Relaxed structures from a DFT study of the bcc W(110) / 3.5 O atoms per nm² / bcc W(110) junction

They can include metastable forms and reference structures, such as a clean host or a free molecule. Learned potentials proposed many of the starting structures, and made any amorphous part.

One of the parted halves (O2W31), relaxed in r2SCAN with the first 16 atoms held:
33
Lattice="7.7624 0 0 2.5875 7.3185 0 0 0 34" pbc="T T F"
W 1.368 0.812 24.429
W 6.543 1.727 24.429
W 3.955 2.642 24.429
W 1.368 3.557 24.429
W 6.543 4.472 24.429
W 3.955 5.386 24.429
W 9.13 6.301 24.429
W 6.543 7.216 24.429
W 5.249 0.812 26.67
W 2.661 1.727 26.67
W 7.836 2.642 26.67
W 5.249 3.557 26.67
W 2.661 4.472 26.67
W 7.836 5.386 26.67
W 5.249 6.301 26.67
W 2.661 7.216 26.67
O 8.073 1.838 18.768
O 7.599 5.767 18.865
W 1.38 0.789 19.972
W 6.547 1.728 19.993
W 6.556 4.522 19.987
W 9.17 6.266 20.034
W 6.557 7.278 20.021
W 4.021 2.646 20.056
W 4.028 5.414 20.088
W 5.228 0.797 22.195
W 2.64 1.753 22.165
W 7.811 2.63 22.174
W 5.238 3.529 22.188
W 2.657 4.482 22.156
W 7.851 5.361 22.181
W 5.257 6.292 22.186
W 2.667 7.228 22.193

One of the parted halves (W40), relaxed in r2SCAN with the first 16 atoms held:
40
Lattice="7.7624 0 0 2.5875 7.3185 0 0 0 34" pbc="T T F"
W 3.881 0 6.5
W 1.294 0.915 6.5
W 6.469 1.83 6.5
W 3.881 2.744 6.5
W 1.294 3.659 6.5
W 6.469 4.574 6.5
W 3.881 5.489 6.5
W 9.056 6.404 6.5
W 0 0 8.741
W 5.175 0.915 8.741
W 2.587 1.83 8.741
W 7.762 2.744 8.741
W 5.175 3.659 8.741
W 2.587 4.574 8.741
W 7.762 5.489 8.741
W 5.175 6.404 8.741
W 3.881 0 10.984
W 1.294 0.914 10.984
W 6.469 1.829 10.984
W 3.881 2.744 10.984
W 1.294 3.659 10.984
W 6.469 4.574 10.984
W 3.881 5.488 10.984
W 9.056 6.403 10.984
W 0.001 -0.001 13.231
W 5.176 0.914 13.232
W 2.588 1.829 13.232
W 7.763 2.744 13.231
W 5.176 3.659 13.231
W 2.588 4.574 13.232
W 7.763 5.488 13.232
W 5.176 6.403 13.232
W 1.294 0.914 15.392
W 6.469 1.829 15.392
W 3.881 2.744 15.392
W 1.294 3.658 15.392
W 6.468 4.573 15.392
W 3.882 5.488 15.392
W 9.057 6.403 15.392
W 6.469 7.317 15.392

One of the parted halves (O2W39), relaxed in r2SCAN with the first 16 atoms held:
41
Lattice="7.7624 0 0 2.5875 7.3185 0 0 0 34" pbc="T T F"
W 1.368 0.812 24.429
W 6.543 1.727 24.429
W 3.955 2.642 24.429
W 1.368 3.557 24.429
W 6.543 4.472 24.429
W 3.955 5.386 24.429
W 9.13 6.301 24.429
W 6.543 7.216 24.429
W 5.249 0.812 26.67
W 2.661 1.727 26.67
W 7.836 2.642 26.67
W 5.249 3.557 26.67
W 2.661 4.472 26.67
W 7.836 5.386 26.67
W 5.249 6.301 26.67
W 2.661 7.216 26.67
O 4.192 2.311 16.613
O 8.896 6.63 16.613
W 2.638 1.731 17.74
W 5.251 3.581 17.744
W 7.834 5.36 17.744
W 2.684 7.21 17.741
W 5.249 0.812 17.761
W 7.792 2.607 17.852
W 5.294 6.334 17.852
W 6.537 1.722 19.936
W 3.94 2.663 19.938
W 1.362 3.551 19.921
W 3.961 5.39 19.921
W 9.145 6.278 19.938
W 6.548 7.22 19.936
W 1.368 0.812 19.979
W 6.543 4.471 19.978
W 5.249 0.812 22.194
W 2.66 1.721 22.186
W 7.845 2.648 22.191
W 5.255 3.556 22.186
W 2.662 4.471 22.179
W 7.831 5.386 22.186
W 5.24 6.295 22.191
W 2.663 7.221 22.186

One of the parted halves (O2W39), relaxed in r2SCAN with the first 16 atoms held:
41
Lattice="7.7624 0 0 2.5875 7.3185 0 0 0 34" pbc="T T F"
W 3.881 0 6.5
W 1.294 0.915 6.5
W 6.469 1.83 6.5
W 3.881 2.744 6.5
W 1.294 3.659 6.5
W 6.469 4.574 6.5
W 3.881 5.489 6.5
W 9.056 6.404 6.5
W 0 0 8.741
W 5.175 0.915 8.741
W 2.587 1.83 8.741
W 7.762 2.744 8.741
W 5.175 3.659 8.741
W 2.587 4.574 8.741
W 7.762 5.489 8.741
W 5.175 6.404 8.741
W 1.295 0.92 10.984
W 6.469 1.829 10.976
W 3.88 2.739 10.984
W 1.303 3.665 10.979
W 6.475 4.573 10.984
W 3.881 5.489 10.99
W 9.05 6.404 10.984
W 6.46 7.312 10.978
W 5.181 0.919 13.234
W 2.588 1.829 13.191
W 7.757 2.739 13.234
W 5.16 3.681 13.231
W 2.583 4.569 13.249
W 7.763 5.489 13.192
W 5.18 6.407 13.248
W 2.603 7.296 13.231
W 3.927 0.033 15.317
W 9.012 3.625 15.318
W 1.318 0.911 15.429
W 6.467 1.827 15.409
W 3.859 2.751 15.429
W 6.473 4.6 15.426
W 9.056 6.377 15.426
O 7.529 0.328 16.557
O 5.411 3.332 16.557

One of the parted halves (W40), relaxed in r2SCAN with the first 16 atoms held:
40
Lattice="7.7624 0 0 2.5875 7.3185 0 0 0 34" pbc="T T F"
W 1.368 0.812 24.429
W 6.543 1.727 24.429
W 3.955 2.642 24.429
W 1.368 3.557 24.429
W 6.543 4.472 24.429
W 3.955 5.386 24.429
W 9.13 6.301 24.429
W 6.543 7.216 24.429
W 5.249 0.812 26.67
W 2.661 1.727 26.67
W 7.836 2.642 26.67
W 5.249 3.557 26.67
W 2.661 4.472 26.67
W 7.836 5.386 26.67
W 5.249 6.301 26.67
W 2.661 7.216 26.67
W 5.249 0.813 17.777
W 2.661 1.727 17.778
W 7.836 2.642 17.778
W 5.248 3.557 17.777
W 2.661 4.472 17.778
W 7.836 5.387 17.778
W 5.248 6.301 17.778
W 2.661 7.216 17.778
W 1.367 0.813 19.938
W 6.542 1.728 19.938
W 3.955 2.642 19.938
W 1.367 3.557 19.938
W 6.542 4.472 19.938
W 3.955 5.387 19.938
W 9.13 6.302 19.938
W 6.542 7.216 19.938
W 5.249 0.813 22.185
W 2.661 1.727 22.185
W 7.836 2.642 22.185
W 5.249 3.557 22.185
W 2.661 4.472 22.185
W 7.836 5.386 22.185
W 5.249 6.301 22.185
W 2.661 7.216 22.185

One of the parted halves (O2W47), relaxed in r2SCAN with the first 16 atoms held:
49
Lattice="7.7624 0 0 2.5875 7.3185 0 0 0 34" pbc="T T F"
W 3.881 0 6.5
W 1.294 0.915 6.5
W 6.469 1.83 6.5
W 3.881 2.744 6.5
W 1.294 3.659 6.5
W 6.469 4.574 6.5
W 3.881 5.489 6.5
W 9.056 6.404 6.5
W 0 0 8.741
W 5.175 0.915 8.741
W 2.587 1.83 8.741
W 7.762 2.744 8.741
W 5.175 3.659 8.741
W 2.587 4.574 8.741
W 7.762 5.489 8.741
W 5.175 6.404 8.741
W 3.881 0.001 10.987
W 1.292 0.912 10.988
W 6.468 1.829 10.985
W 3.878 2.746 10.978
W 1.295 3.657 10.993
W 6.469 4.572 10.989
W 3.881 5.487 10.991
W 9.056 6.4 10.982
W 0.001 0.001 13.216
W 5.176 0.911 13.209
W 2.593 1.828 13.226
W 7.77 2.751 13.229
W 5.175 3.655 13.225
W 2.582 4.577 13.229
W 7.758 5.489 13.222
W 5.171 6.39 13.224
W 1.306 0.914 15.432
W 6.462 1.811 15.471
W 3.852 2.781 15.465
W 9.037 3.667 15.516
W 6.457 4.559 15.476
W 3.861 5.489 15.495
W 9.067 6.381 15.469
W 6.485 7.312 15.462
W 5.171 6.5 17.547
W 5.129 0.947 17.61
W 2.584 1.816 17.576
W 7.782 2.6 17.585
W 5.251 3.669 17.649
W 10.324 7.28 17.654
W 7.693 5.485 17.754
O 6.951 3.969 18.832
O 8.745 6.803 18.806

One of the parted halves (W32), relaxed in r2SCAN with the first 16 atoms held:
32
Lattice="7.7624 0 0 2.5875 7.3185 0 0 0 34" pbc="T T F"
W 1.368 0.812 24.429
W 6.543 1.727 24.429
W 3.955 2.642 24.429
W 1.368 3.557 24.429
W 6.543 4.472 24.429
W 3.955 5.386 24.429
W 9.13 6.301 24.429
W 6.543 7.216 24.429
W 5.249 0.812 26.67
W 2.661 1.727 26.67
W 7.836 2.642 26.67
W 5.249 3.557 26.67
W 2.661 4.472 26.67
W 7.836 5.386 26.67
W 5.249 6.301 26.67
W 2.661 7.216 26.67
W 1.368 0.813 20.016
W 6.543 1.727 20.016
W 3.955 2.642 20.016
W 1.368 3.557 20.016
W 6.543 4.472 20.016
W 3.955 5.387 20.016
W 9.13 6.302 20.016
W 6.543 7.216 20.016
W 5.249 0.813 22.177
W 2.662 1.728 22.176
W 7.837 2.642 22.176
W 5.249 3.557 22.176
W 2.662 4.472 22.176
W 7.836 5.387 22.176
W 5.249 6.302 22.176
W 2.662 7.216 22.176
